Relaxed structures: Pnnm OsSb2(010) on R-3m CuInO2(01-12)

1 cell of OsSb2(010) on 1 of CuInO2(01-12), with [001] along [2-1-10]; the film is strained by +2.4% and +2.3% in the plane and −1.1% along its normal. The learned potential PET-MAD placed the film on the substrate, for up to three pairs of terminations. DFT then relaxed up to 6 Å on each side of the interface, with the rest of the substrate held and the rest of the film rigid, and the same atoms of each slab alone.

The interface (9 Cu, 9 In, 18 O, 7 Os and 14 Sb atoms), relaxed in r2SCAN+rVV10:
57
Lattice="3.2993 0 0 0 6.0915 0 0 0 60.48" pbc="T T F"
O 0 0.641 7.216
In 1.65 1.771 7.817
Cu 0.001 5.005 7.812
O 0.001 3.211 8.239
O 1.65 1.597 9.965
In 0 2.924 10.428
Cu 1.652 5.954 10.528
O 1.65 4.205 11.022
O 0 2.47 12.575
Cu 0 0.731 13.148
In 1.65 3.776 13.148
O 0 5.083 13.72
O 1.65 3.364 15.289
Cu 1.65 1.624 15.862
In 0 4.67 15.862
O 1.65 5.976 16.434
O 0 4.257 18.003
Cu 0 2.518 18.576
In 1.65 5.563 18.576
O 0 0.778 19.148
O 1.65 5.151 20.717
In 0 0.365 21.29
Cu 1.65 3.411 21.29
O 1.65 1.672 21.862
O 0 6.044 23.431
In 1.65 1.259 24.003
Cu 0 4.304 24.003
O 0 2.565 24.576
O 1.65 0.851 26.132
In 0 2.175 26.7
Cu 1.65 5.234 26.801
O 1.65 3.485 27.339
O 0 1.611 28.746
Cu 0 5.876 29.294
In 1.65 2.929 29.449
O 0 4.162 30.146
Sb 1.649 0.754 31.496
Os 0 4.966 32.386
Sb 1.65 3.03 33.309
Sb 0 6.03 34.748
Os 1.649 1.867 35.685
Sb 0 3.781 36.612
Sb 1.65 0.731 38.075
Os 3.297 4.911 39.002
Sb 1.647 3 39.925
Sb 3.297 6.051 41.39
Os 1.649 1.87 42.317
Sb 0 3.781 43.245
Sb 1.65 0.731 44.708
Os 3.297 4.911 45.635
Sb 1.647 3 46.558
Sb 3.297 6.051 48.023
Os 1.647 1.857 48.954
Sb 3.298 3.773 49.838
Sb 1.653 0.756 51.426
Os 3.293 4.821 52.136
Sb 1.65 3.072 53.331

The strained slab of Pnnm OsSb2(010) alone (7 Os and 14 Sb atoms), relaxed in r2SCAN+rVV10:
21
Lattice="3.2993 0 0 0 6.0915 0 0 0 35.84" pbc="T T F"
Sb 1.65 0.642 6.975
Os 0 4.981 8.125
Sb 1.649 2.984 8.844
Sb 0 6.071 10.387
Os 1.649 1.888 11.282
Sb 0 3.794 12.214
Sb 1.65 0.745 13.678
Os 3.297 4.924 14.605
Sb 1.647 3.014 15.528
Sb 3.297 6.064 16.992
Os 1.649 1.884 17.92
Sb 0 3.794 18.847
Sb 1.65 0.745 20.311
Os 3.297 4.924 21.237
Sb 1.647 3.014 22.16
Sb 3.297 6.064 23.625
Os 1.647 1.87 24.557
Sb 3.298 3.786 25.441
Sb 1.653 0.769 27.028
Os 3.293 4.834 27.739
Sb 1.65 3.085 28.933
